Relaxed point defects in Cu3Hg2Ga3Te8 (P-4)

Each is one defect in a periodic cell, named by the atoms that it adds and removes. Nearby atoms may have rearranged, and its site needn't be the most stable one. Unless it was free, the lattice is the bulk crystal's, which may come from another functional.

Hg in place of one Ga atom (Cu12Ga11Hg9Te32, charge -1), loosely relaxed in r2SCAN+rVV10:
64
Lattice="12.1884 0 0 0 12.1884 0 0 0 12.37" pbc="T T T"
Cu 12.138 6.145 0.013
Cu 6.107 6.154 0.004
Cu 6.111 12.183 0.022
Cu 12.134 12.179 0.014
Te 7.548 1.534 1.484
Te 10.718 4.586 1.464
Te 4.727 4.659 1.527
Te 1.465 7.617 1.476
Te 7.563 7.645 1.477
Te 4.609 10.687 1.474
Te 10.699 10.655 1.466
Te 1.355 1.445 1.553
Cu 12.148 3.05 2.935
Cu 6.106 3.055 2.948
Ga 3.094 6.091 2.942
Cu 6.077 9.146 2.913
Cu 12.176 9.13 2.909
Ga 9.139 -0.001 2.955
Ga 9.143 6.101 2.952
Ga 2.993 12.184 2.965
Te 4.661 1.486 4.38
Te 10.762 1.478 4.403
Te 1.533 4.495 4.361
Te 7.642 4.502 4.403
Te 4.69 7.588 4.403
Te 10.778 7.576 4.391
Te 1.514 10.553 4.403
Te 7.613 10.587 4.383
Hg 3.144 2.967 6.167
Hg 9.242 2.954 6.164
Hg 0.11 5.961 6.213
Hg 6.167 5.963 6.223
Hg 3.172 9.066 6.159
Hg 9.244 9.059 6.16
Hg 0.105 12.078 6.218
Hg 6.174 12.091 6.207
Te 1.511 7.659 7.943
Te 1.505 1.548 7.984
Te 7.635 1.528 7.956
Te 4.464 4.655 8.012
Te 10.534 4.676 7.966
Te 7.607 7.631 7.969
Te 4.472 10.742 7.982
Te 10.561 10.756 7.993
Cu 2.985 0.031 9.431
Ga 6.059 3.051 9.395
Ga 12.138 3.149 9.391
Cu 2.98 6.184 9.427
Ga 6.056 9.186 9.401
Ga 12.147 9.186 9.399
Cu 9.101 0.061 9.462
Cu 9.08 6.154 9.457
Te 4.667 1.364 10.807
Te 1.395 4.763 10.837
Te 10.672 1.499 10.894
Te 7.566 4.659 10.905
Te 4.564 7.578 10.89
Te 10.646 7.591 10.895
Te 7.588 10.749 10.908
Te 1.47 10.763 10.91
Hg 3.041 3.039 12.329
Ga 9.119 9.159 12.348
Ga 9.121 3.066 12.354
Ga 3.027 9.162 12.356

Ga in place of one Te atom (Cu12Ga13Hg8Te31, charge +1), relaxed in r2SCAN+rVV10:
64
Lattice="12.1884 0 0 0 12.1884 0 0 0 12.37" pbc="T T T"
Cu 6.096 0.036 0.018
Ga 9.101 3.027 0.014
Cu 0.005 6.151 0.019
Ga 9.146 9.172 0.006
Cu 12.141 12.182 0.038
Te 4.73 4.606 1.357
Te 1.493 1.547 1.459
Te 7.521 1.532 1.539
Te 10.738 4.609 1.468
Te 7.58 7.644 1.527
Te 1.498 7.658 1.452
Te 4.642 10.732 1.513
Te 10.736 10.651 1.542
Cu 12.058 2.92 2.821
Ga 3.049 5.986 2.828
Cu 6.031 3.066 2.949
Ga 3.056 0.055 3.024
Ga 9.184 6.114 3.02
Cu 0.003 9.083 2.961
Cu 6.075 9.154 2.952
Ga 9.121 12.175 2.989
Ga 1.498 4.339 3.915
Te 4.597 7.545 4.346
Te 7.615 4.506 4.395
Te 1.533 10.592 4.389
Te 10.748 1.501 4.468
Te 4.456 1.745 4.495
Te 10.977 7.389 4.465
Te 7.604 10.582 4.459
Hg 0.491 5.38 6.097
Hg 9.363 8.948 6.11
Hg 6.1 0.003 6.175
Hg 9.264 3.088 6.228
Hg 2.714 3.292 6.209
Hg 6.146 6.032 6.182
Hg 3.106 9.002 6.194
Hg 0.081 12.02 6.241
Te 1.447 7.547 7.906
Te 7.624 7.632 7.949
Te 1.461 1.521 8.021
Te 7.617 1.553 7.961
Te 4.443 4.713 7.999
Te 10.623 4.724 8.036
Te 10.539 10.717 8.003
Te 4.445 10.76 7.962
Cu 3 0.057 9.446
Cu 9.078 0.055 9.443
Ga 6.036 3.088 9.372
Ga 6.077 9.222 9.358
Ga 12.172 9.161 9.381
Ga 12.101 3.09 9.451
Cu 2.986 6.22 9.462
Cu 9.084 6.184 9.469
Te 10.632 1.45 10.937
Te 4.579 1.468 10.887
Te 1.484 4.677 10.917
Te 7.598 4.655 10.897
Te 4.592 7.626 10.888
Te 10.664 7.587 10.914
Te 1.477 10.777 10.918
Te 7.581 10.764 10.927
Ga 3.077 3.095 12.32
Cu 6.167 6.196 12.322
Ga 3.077 9.219 12.353

Ga in place of one Te atom (Cu12Ga13Hg8Te31, charge -1), loosely relaxed in r2SCAN+rVV10:
64
Lattice="12.1884 0 0 0 12.1884 0 0 0 12.37" pbc="T T T"
Cu 6.111 0.036 0.026
Cu 12.152 0.041 0.032
Ga 9.118 3.072 0.031
Cu 12.177 6.152 0.023
Ga 9.135 9.169 0.007
Te 4.667 4.659 1.428
Te 1.451 7.718 1.437
Te 1.529 1.516 1.458
Te 7.533 1.555 1.526
Te 10.781 4.599 1.527
Te 7.565 7.636 1.5
Te 4.653 10.696 1.481
Te 10.711 10.7 1.5
Cu 12.094 2.854 2.859
Cu 6.054 3.101 2.929
Ga 2.881 6.029 2.911
Cu 6.043 9.108 2.946
Ga 3.11 0.017 3.012
Ga 9.169 6.136 3.009
Cu 12.148 9.152 2.958
Ga 9.094 12.166 2.997
Ga 1.513 4.315 3.964
Te 7.615 4.534 4.411
Te 4.588 7.531 4.355
Te 10.87 7.497 4.443
Te 1.539 10.603 4.402
Te 7.573 10.563 4.427
Te 10.719 1.451 4.472
Te 4.606 1.616 4.459
Hg 2.407 2.891 5.893
Hg 0.73 5.742 5.934
Hg 9.262 8.962 6.135
Hg 6.191 0.001 6.208
Hg 9.329 3.15 6.23
Hg 6.026 5.939 6.239
Hg 3.141 9.008 6.213
Hg 0.094 12.014 6.292
Te 4.314 4.522 7.901
Te 10.741 4.807 7.947
Te 7.663 1.601 7.975
Te 1.487 7.624 8.004
Te 7.583 7.58 7.957
Te 10.524 10.697 8.021
Te 4.502 10.771 7.978
Te 1.468 1.484 8.114
Ga 6.02 3.128 9.355
Ga 12.101 3.151 9.437
Cu 3.044 6.145 9.422
Cu 9.129 6.13 9.418
Ga 6.075 9.186 9.382
Ga 12.184 9.194 9.439
Cu 3.068 0.03 9.507
Cu 9.099 0.07 9.455
Te 4.605 1.507 10.915
Te 10.646 1.506 10.931
Te 1.497 4.693 10.934
Te 7.605 4.671 10.891
Te 4.584 7.596 10.886
Te 10.647 7.584 10.908
Te 7.586 10.763 10.916
Te 1.492 10.798 10.951
Cu 6.143 6.158 12.331
Ga 3.086 3.12 12.36
Ga 3.061 9.189 12.351

Ga in place of one Te atom (Cu12Ga13Hg8Te31, charge -3), relaxed in r2SCAN+rVV10:
64
Lattice="12.1884 0 0 0 12.1884 0 0 0 12.37" pbc="T T T"
Cu 6.075 0.008 0.033
Cu 12.148 0.009 0.046
Cu 6.082 6.099 0.005
Cu 12.179 6.138 0.032
Ga 9.12 9.156 0.004
Ga 3.063 3.101 0.061
Te 10.652 4.553 1.409
Te 1.467 1.505 1.493
Te 7.524 1.536 1.498
Te 4.616 4.641 1.514
Te 7.534 7.623 1.477
Te 1.488 7.67 1.453
Te 4.606 10.664 1.472
Te 10.695 10.669 1.502
Cu 11.993 2.909 2.828
Cu 6.036 3.036 2.943
Cu 6.044 9.108 2.934
Cu 12.127 9.081 2.929
Ga 9.133 6.095 2.969
Ga 3.065 12.172 3.007
Ga 9.079 12.156 2.985
Ga 2.835 5.943 3.181
Ga 1.149 4.386 3.986
Te 4.675 1.437 4.447
Te 10.722 1.398 4.421
Te 7.593 4.499 4.413
Te 10.858 7.418 4.409
Te 4.657 7.548 4.413
Te 7.591 10.533 4.406
Te 1.492 10.561 4.402
Hg 3.007 3.599 5.565
Hg 0.652 5.662 6.101
Hg 9.378 9.036 6.053
Hg 9.361 3.09 6.186
Hg 3.148 9.007 6.218
Hg 6.19 12.086 6.228
Hg 6.147 5.999 6.297
Hg 0.281 12.16 6.334
Te 1.66 1.729 7.932
Te 7.65 1.567 7.963
Te 4.441 4.594 8.006
Te 10.678 4.728 8.019
Te 1.48 7.624 8.03
Te 7.673 7.676 7.963
Te 4.473 10.768 8.031
Te 10.602 10.757 7.965
Cu 9.101 0.038 9.431
Cu 2.979 0.133 9.433
Ga 12.151 3.05 9.41
Ga 6.04 3.082 9.394
Cu 9.113 6.141 9.441
Ga 6.06 9.165 9.401
Ga 12.176 9.217 9.431
Cu 3.02 6.15 9.477
Te 4.565 1.494 10.939
Te 10.641 1.464 10.924
Te 1.484 4.652 10.946
Te 7.557 4.67 10.875
Te 4.567 7.595 10.923
Te 10.658 7.59 10.91
Te 1.479 10.831 10.909
Te 7.576 10.756 10.914
Ga 9.059 3.056 12.328
Ga 2.99 9.189 12.344

Ga in place of one Te atom (Cu12Ga13Hg8Te31, charge -2, atomic moments summing to 0.6 μB), relaxed in r2SCAN+rVV10:
64
Lattice="12.1884 0 0 0 12.1884 0 0 0 12.37" pbc="T T T"
Cu 6.104 0.027 0.031
Cu 12.16 0.039 0.032
Ga 3.082 3.114 0.027
Cu 12.185 6.144 0.025
Ga 3.035 9.176 0.004
Ga 9.142 9.167 0.005
Te 1.505 1.518 1.473
Te 7.536 1.55 1.515
Te 10.715 4.583 1.462
Te 4.663 4.663 1.451
Te 7.558 7.637 1.484
Te 1.476 7.671 1.468
Te 4.638 10.69 1.485
Te 10.714 10.7 1.496
Cu 12.058 2.906 2.842
Cu 6.053 3.085 2.93
Cu 6.07 9.127 2.941
Cu 12.153 9.136 2.938
Ga 3.102 0.025 3.013
Ga 2.894 5.983 3.037
Ga 9.166 6.129 2.985
Ga 9.106 12.176 2.996
Ga 1.382 4.333 3.964
Te 7.62 4.527 4.405
Te 10.854 7.498 4.423
Te 4.63 7.56 4.373
Te 1.533 10.596 4.398
Te 7.595 10.569 4.423
Te 10.729 1.452 4.452
Te 4.624 1.583 4.458
Hg 2.446 3.016 5.852
Hg 0.705 5.744 5.96
Hg 9.266 8.962 6.124
Hg 6.191 0.003 6.187
Hg 9.336 3.127 6.224
Hg 6.035 5.931 6.241
Hg 3.146 9.01 6.215
Hg 0.121 12.045 6.292
Te 4.336 4.528 7.922
Te 7.658 1.591 7.979
Te 10.731 4.784 7.961
Te 1.49 7.626 8.007
Te 7.594 7.584 7.959
Te 10.543 10.702 8.006
Te 4.508 10.775 7.983
Te 1.516 1.502 8.089
Ga 6.018 3.127 9.364
Ga 12.12 3.118 9.423
Cu 3.041 6.144 9.434
Cu 9.138 6.134 9.422
Ga 0.01 9.204 9.436
Ga 6.073 9.182 9.383
Cu 3.065 0.032 9.511
Cu 9.107 0.062 9.452
Te 4.6 1.507 10.929
Te 10.649 1.499 10.927
Te 1.499 4.674 10.938
Te 7.585 4.678 10.87
Te 4.575 7.604 10.893
Te 10.663 7.59 10.907
Te 7.587 10.76 10.916
Te 1.497 10.796 10.955
Cu 6.124 6.15 12.334
Ga 9.09 3.076 12.36

Ga in place of one Cu atom (Cu11Ga13Hg8Te32, charge +2), relaxed in r2SCAN+rVV10:
64
Lattice="12.1884 0 0 0 12.1884 0 0 0 12.37" pbc="T T T"
Cu 0.004 6.128 -0.001
Cu 6.083 6.127 -0.001
Te 1.506 1.49 1.41
Te 4.64 4.589 1.448
Te 10.658 4.637 1.425
Te 4.626 10.684 1.44
Te 10.722 10.669 1.439
Te 7.527 1.53 1.461
Te 1.448 7.641 1.461
Te 7.553 7.62 1.475
Cu 6.08 3.052 2.896
Ga 12.18 3.061 2.931
Ga 3.07 6.132 2.885
Cu 6.076 9.147 2.9
Cu 12.17 9.147 2.891
Ga 9.117 12.165 2.881
Ga 9.098 6.145 3.04
Ga 3.086 12.145 3.009
Te 10.749 1.438 4.443
Te 4.697 1.491 4.378
Te 1.569 4.536 4.449
Te 7.587 4.491 4.386
Te 4.675 7.579 4.377
Te 10.771 7.62 4.393
Te 1.518 10.563 4.371
Te 7.62 10.596 4.363
Hg 9.195 3.041 6.187
Hg 6.177 6.006 6.228
Hg 3.168 9.053 6.167
Hg 9.212 9.077 6.172
Hg 6.185 12.047 6.22
Hg 3.243 2.861 6.254
Hg 12.18 6.039 6.25
Hg 0.208 11.968 6.313
Te 1.519 1.54 8.004
Te 7.615 1.527 7.956
Te 4.464 4.678 7.999
Te 10.542 4.668 8.019
Te 1.524 7.632 7.96
Te 7.615 7.632 7.975
Te 4.459 10.759 7.991
Te 10.544 10.756 8
Ga 6.063 3.098 9.381
Ga 12.141 3.102 9.401
Ga 6.049 9.186 9.388
Ga 12.136 9.176 9.389
Cu 3.003 0.057 9.464
Cu 9.08 0.062 9.455
Cu 2.993 6.167 9.454
Cu 9.076 6.163 9.472
Te 4.584 1.475 10.885
Te 10.67 1.472 10.88
Te 1.474 4.682 10.893
Te 7.57 4.667 10.91
Te 4.571 7.578 10.892
Te 10.66 7.57 10.901
Te 1.483 10.749 10.89
Te 7.576 10.749 10.895
Cu 12.158 0.003 12.35
Ga 9.084 3.004 12.299
Ga 3.079 3.125 12.284
Ga 3.031 9.161 12.338
Ga 9.117 9.155 12.341
Cu 6.086 0.011 12.355

Ga in place of one Cu atom (Cu11Ga13Hg8Te32, charge +1, atomic moments summing to 0.6 μB), relaxed in r2SCAN+rVV10:
64
Lattice="12.1884 0 0 0 12.1884 0 0 0 12.37" pbc="T T T"
Cu 0.019 6.144 0.002
Te 1.497 1.49 1.418
Te 10.649 4.631 1.37
Te 4.624 10.692 1.431
Te 10.712 10.671 1.446
Te 7.534 1.531 1.47
Te 4.648 4.607 1.456
Te 1.46 7.645 1.471
Te 7.548 7.619 1.462
Cu 6.07 3.052 2.9
Ga 3.108 6.178 2.922
Cu 12.159 9.146 2.895
Cu 6.064 9.151 2.866
Ga 9.086 12.14 2.918
Ga 12.158 3.093 3.004
Ga 9.11 6.128 2.995
Ga 3.08 12.155 2.997
Te 4.698 1.482 4.383
Te 7.601 4.489 4.376
Te 4.723 7.621 4.39
Te 10.767 7.6 4.388
Te 7.587 10.546 4.365
Te 1.525 10.557 4.368
Te 10.722 1.357 4.453
Te 1.673 4.564 4.464
Hg 3.229 2.882 6.25
Hg 9.205 3.006 6.166
Hg 0.029 6.013 6.227
Hg 6.188 6 6.219
Hg 3.158 9.045 6.178
Hg 9.204 9.068 6.169
Hg 6.199 12.041 6.22
Hg 0.198 11.974 6.304
Te 1.526 1.528 8.008
Te 7.608 1.535 7.958
Te 4.468 4.681 7.987
Te 10.548 4.658 7.996
Te 1.508 7.631 7.97
Te 7.617 7.623 7.984
Te 4.457 10.762 7.998
Te 10.541 10.751 7.987
Cu 9.078 0.061 9.447
Ga 6.05 3.111 9.382
Ga 12.143 3.099 9.399
Cu 2.995 6.167 9.45
Ga 6.05 9.189 9.391
Ga 12.119 9.182 9.4
Cu 3.003 0.058 9.482
Cu 9.09 6.157 9.462
Te 4.578 1.489 10.891
Te 10.658 1.479 10.878
Te 1.48 4.681 10.895
Te 7.567 4.672 10.882
Te 4.566 7.584 10.891
Te 10.66 7.559 10.9
Te 1.471 10.754 10.894
Te 7.576 10.756 10.899
Ga 9.063 3.022 12.292
Ga 3.07 3.124 12.323
Ga 3.023 9.168 12.337
Ga 9.122 9.154 12.342
Cu 6.086 0.029 12.358
Cu 12.138 0.013 12.354
Cu 6.084 6.127 12.353

Ga in place of one Hg atom (Cu12Ga13Hg7Te32, charge +1), relaxed in r2SCAN+rVV10:
64
Lattice="12.1884 0 0 0 12.1884 0 0 0 12.37" pbc="T T T"
Cu 12.178 0.016 0.007
Cu 6.087 6.112 0.012
Cu 12.184 6.107 0.007
Te 1.448 1.526 1.478
Te 7.57 1.519 1.484
Te 4.626 4.585 1.461
Te 10.732 4.555 1.473
Te 7.558 7.621 1.477
Te 1.444 7.652 1.49
Te 4.6 10.686 1.472
Te 10.736 10.676 1.469
Cu 6.09 3.045 2.9
Cu 12.182 3.016 2.948
Ga 3.044 6.102 2.944
Ga 9.157 6.087 2.945
Cu 6.07 9.139 2.894
Ga 3.031 0.027 2.977
Cu -0.001 9.182 2.965
Ga 9.151 12.153 2.967
Te 4.702 1.479 4.383
Te 1.525 4.496 4.377
Te 7.617 4.492 4.376
Te 4.672 7.59 4.385
Te 10.786 7.568 4.387
Te 7.592 10.583 4.375
Te 10.795 1.46 4.491
Te 1.443 10.679 4.523
Hg 3.184 2.993 6.121
Hg 9.202 9.033 6.112
Hg 9.201 3.013 6.196
Hg 0.091 5.967 6.216
Hg 6.184 5.982 6.221
Hg 3.16 9.039 6.186
Hg 6.191 12.076 6.229
Ga 0.018 12.161 6.197
Te 1.461 1.475 7.853
Te 10.642 10.799 7.865
Te 7.616 1.531 7.981
Te 4.459 4.648 7.995
Te 10.557 4.674 8.004
Te 1.53 7.605 7.974
Te 7.63 7.638 7.975
Te 4.475 10.749 7.994
Cu 9.147 0.039 9.404
Cu 2.967 0.057 9.408
Ga 6.053 3.085 9.406
Ga 12.119 3.071 9.384
Ga 6.063 9.186 9.406
Ga 12.182 9.186 9.382
Cu 3.007 6.145 9.47
Cu 9.089 6.158 9.474
Te 4.547 1.471 10.88
Te 10.666 1.466 10.896
Te 1.479 4.635 10.888
Te 7.574 4.659 10.91
Te 4.579 7.573 10.904
Te 10.674 7.593 10.89
Te 1.48 10.768 10.896
Te 7.611 10.764 10.886
Ga 3.027 9.159 12.346
Cu 6.084 0.013 12.362
Ga 3.033 3.06 12.359
Ga 9.126 3.06 12.351
Ga 9.13 9.158 12.361

Hg in place of one Cu atom (Cu23Ga24Hg17Te64, charge +1), relaxed in r2SCAN+rVV10:
128
Lattice="-12.1884 -12.1884 0 12.1884 -12.1884 0 0 -12.1884 12.37" pbc="T T T"
Cu -0.003 -12.208 -0.001
Cu -0.006 -6.123 0
Ga 3.047 -3.079 0.001
Te 1.553 -22.984 1.389
Te -1.586 -19.701 1.377
Te -4.663 -16.772 1.442
Te 4.644 -19.809 1.479
Te 1.465 -16.781 1.464
Te 7.552 -16.794 1.452
Te -7.543 -13.732 1.461
Te -1.466 -13.71 1.47
Te 4.623 -13.714 1.466
Te 10.719 -13.737 1.47
Te -4.631 -10.699 1.455
Te 1.452 -10.697 1.458
Te 7.535 -10.7 1.462
Te -1.466 -7.626 1.471
Te 4.62 -7.624 1.467
Te 1.455 -4.614 1.458
Ga 3.083 -18.255 2.944
Cu -6.117 -15.267 2.907
Cu -0.007 -15.251 2.896
Cu 6.079 -15.265 2.882
Ga 9.076 -12.27 2.927
Cu -6.089 -9.169 2.899
Cu -0.021 -9.175 2.901
Cu 6.052 -9.182 2.9
Cu -0.033 -3.108 2.899
Ga -3.132 -18.255 2.989
Ga -9.111 -12.265 2.993
Ga -3.066 -12.211 2.966
Ga 3.019 -12.216 2.959
Ga -3.07 -6.124 2.957
Ga 3.021 -6.128 2.967
Hg -0.032 -21.334 3.064
Te 1.439 -25.979 4.368
Te 4.595 -22.827 4.381
Te -4.705 -19.835 4.375
Te 7.512 -19.832 4.386
Te -7.63 -16.72 4.381
Te -1.55 -16.683 4.367
Te 4.582 -16.676 4.394
Te 10.638 -16.718 4.391
Te 7.485 -13.758 4.384
Te -4.674 -13.748 4.377
Te 1.409 -13.732 4.386
Te -1.544 -10.61 4.384
Te 4.54 -10.616 4.387
Te 1.406 -7.649 4.38
Te -1.696 -22.978 4.585
Te 1.587 -19.659 4.594
Hg 0.008 -30.345 6.18
Hg -3.066 -27.306 6.188
Hg 3.059 -27.345 6.211
Hg 0.123 -24.365 6.231
Hg 6.14 -24.278 6.201
Hg -6.1 -24.248 6.176
Hg -9.166 -21.208 6.19
Hg 9.134 -21.206 6.193
Hg -6.103 -18.155 6.199
Hg 6.119 -18.145 6.178
Hg -3.066 -15.099 6.209
Hg 3.034 -15.096 6.19
Hg 0.003 -12.048 6.181
Hg 3.148 -21.323 6.255
Hg -3.162 -21.144 6.264
Hg -0.101 -18.035 6.275
Te 1.622 -29.002 7.995
Te -1.498 -25.864 7.99
Te 4.606 -25.852 7.979
Te -4.494 -22.91 8.01
Te 1.637 -22.908 8.021
Te 7.733 -22.893 7.997
Te -7.596 -19.758 7.979
Te -1.497 -19.759 7.997
Te 10.701 -19.753 7.981
Te 4.627 -19.739 7.992
Te -4.465 -16.808 7.986
Te 1.642 -16.782 8.012
Te 7.728 -16.804 7.997
Te -1.484 -13.654 7.98
Te 4.607 -13.657 7.983
Te 1.632 -10.716 7.991
Ga 0.027 -33.557 9.395
Ga -6.07 -27.462 9.405
Ga 0.027 -27.461 9.406
Ga 6.122 -27.464 9.403
Ga -6.08 -21.356 9.412
Ga 0.022 -21.369 9.422
Ga 6.117 -21.369 9.406
Ga 0.021 -15.264 9.414
Cu -3.019 -30.522 9.466
Cu 3.073 -30.521 9.468
Cu -9.111 -24.426 9.469
Cu -3.021 -24.425 9.467
Cu 3.084 -24.443 9.481
Cu 9.169 -24.431 9.467
Cu -3.026 -18.327 9.472
Cu 3.069 -18.34 9.469
Te 1.511 -31.956 10.904
Te -1.511 -29.023 10.896
Te 4.59 -29.036 10.9
Te -4.581 -25.86 10.902
Te 1.512 -25.866 10.91
Te 7.609 -25.864 10.903
Te -7.595 -22.939 10.903
Te -1.51 -22.943 10.904
Te 4.593 -22.943 10.904
Te 10.687 -22.943 10.9
Te -4.581 -19.768 10.907
Te 1.515 -19.772 10.91
Te 7.598 -19.762 10.898
Te -1.501 -16.849 10.902
Te 4.584 -16.847 10.898
Te 1.521 -13.677 10.905
Cu 0.024 -30.457 12.346
Ga 9.104 -21.383 12.33
Ga -9.104 -21.32 12.344
Ga -3.04 -27.432 12.367
Ga 3.058 -27.442 12.361
Cu -6.091 -24.398 12.368
Cu 6.092 -24.407 12.366
Ga 3.05 -21.36 12.368
Ga -3.042 -21.347 12.367
Cu -6.096 -18.304 12.363
Cu 6.079 -18.308 12.364
Ga -3.048 -15.267 12.355
Cu -0.025 -12.241 12.354

Cu in place of one Hg atom (Cu25Ga24Hg15Te64, charge -1), relaxed in r2SCAN+rVV10:
128
Lattice="-12.1884 -12.1884 0 12.1884 -12.1884 0 0 -12.1884 12.37" pbc="T T T"
Cu -0.022 -18.315 0.009
Cu -6.095 -12.227 0
Ga -9.147 -9.175 0.01
Ga 9.144 -9.166 0.011
Ga -3.028 -3.05 0.009
Ga 3.052 -3.075 0.005
Cu -0.004 -0.022 0.005
Te 1.445 -22.888 1.479
Te -1.46 -19.84 1.502
Te 4.624 -19.809 1.467
Te -4.64 -16.795 1.456
Te 1.456 -16.797 1.453
Te 7.554 -16.787 1.455
Te -7.579 -13.715 1.486
Te -1.467 -13.724 1.467
Te 4.623 -13.711 1.461
Te 10.728 -13.703 1.494
Te -4.635 -10.7 1.454
Te 1.454 -10.698 1.452
Te 7.563 -10.706 1.474
Te -1.465 -7.621 1.465
Te 4.625 -7.633 1.466
Te 1.447 -4.589 1.473
Cu -6.115 -15.269 2.903
Cu -0.025 -15.282 2.901
Cu 6.073 -15.256 2.894
Cu -6.114 -9.175 2.898
Cu -0.016 -9.17 2.9
Cu 6.073 -9.182 2.906
Cu 0.025 -3.023 2.949
Cu -0.062 -21.414 2.976
Ga -3.076 -18.32 2.964
Ga 3.018 -18.313 2.97
Ga -9.207 -12.239 3.01
Ga -3.069 -12.22 2.962
Ga 3.023 -12.211 2.96
Ga 9.173 -12.162 3.024
Ga -3.057 -6.108 2.968
Ga 3.028 -6.119 2.956
Te 4.526 -22.783 4.381
Te 1.431 -19.86 4.39
Te -4.675 -19.848 4.392
Te 7.506 -19.829 4.373
Te -7.648 -16.702 4.39
Te -1.538 -16.726 4.394
Te 4.55 -16.701 4.38
Te 10.635 -16.673 4.383
Te -4.69 -13.734 4.385
Te 1.411 -13.747 4.376
Te 7.527 -13.743 4.37
Te -1.546 -10.61 4.385
Te 4.554 -10.626 4.398
Te 1.406 -7.635 4.383
Te 1.309 -25.809 4.498
Te -1.383 -22.963 4.547
Hg -2.97 -21.268 6.106
Hg 0.001 -30.294 6.17
Hg 2.974 -27.271 6.151
Hg -3.046 -27.246 6.24
Cu -0.007 -24.365 6.172
Hg -6.036 -24.253 6.177
Hg 6.046 -24.24 6.176
Hg -9.155 -21.199 6.183
Hg 9.113 -21.204 6.197
Hg 0.007 -18.209 6.18
Hg 6.088 -18.154 6.179
Hg -6.091 -18.149 6.176
Hg -3.059 -15.114 6.18
Hg 3.031 -15.112 6.197
Hg 0.009 -12.057 6.175
Hg 2.954 -21.298 6.272
Te 1.453 -23.055 7.828
Te -1.383 -25.742 7.859
Te 1.635 -28.985 8
Te 4.577 -25.856 7.97
Te -4.433 -22.886 7.988
Te 7.712 -22.909 7.98
Te -7.584 -19.752 7.985
Te -1.508 -19.775 7.981
Te 4.59 -19.777 7.962
Te 10.708 -19.75 7.97
Te -4.463 -16.806 7.992
Te 1.626 -16.818 7.982
Te 7.728 -16.809 7.987
Te -1.488 -13.66 7.978
Te 4.617 -13.658 7.975
Te 1.635 -10.715 7.992
Ga 0.053 -21.42 9.337
Ga 0.022 -33.56 9.401
Ga -6.065 -27.469 9.405
Ga -0.008 -27.419 9.354
Ga 6.115 -27.448 9.39
Cu -2.974 -24.458 9.416
Cu 3.009 -24.375 9.393
Ga -6.06 -21.378 9.394
Ga 6.114 -21.368 9.399
Ga 0.031 -15.279 9.399
Cu -3.017 -30.522 9.467
Cu 3.067 -30.523 9.477
Cu -9.11 -24.433 9.47
Cu 9.162 -24.423 9.465
Cu -3.02 -18.33 9.474
Cu 3.074 -18.341 9.461
Te 1.508 -31.963 10.913
Te -1.497 -29.023 10.892
Te 4.59 -29.026 10.899
Te -4.561 -25.86 10.884
Te 1.508 -25.854 10.88
Te 7.607 -25.861 10.908
Te 4.565 -22.951 10.867
Te -7.596 -22.942 10.906
Te -1.498 -22.947 10.883
Te 10.681 -22.942 10.903
Te -4.581 -19.777 10.909
Te 1.509 -19.798 10.874
Te 7.613 -19.778 10.905
Te 4.586 -16.852 10.903
Te -1.5 -16.845 10.905
Te 1.516 -13.681 10.909
Ga -3.046 -27.451 12.36
Ga 3.036 -27.434 12.354
Cu -0.005 -24.406 12.36
Cu 6.082 -24.38 12.359
Ga -3.029 -21.363 12.357
Ga 3.052 -21.356 12.35
Cu -6.099 -18.302 12.365
Cu 0.014 -18.31 12.362
Cu 6.089 -18.314 12.365
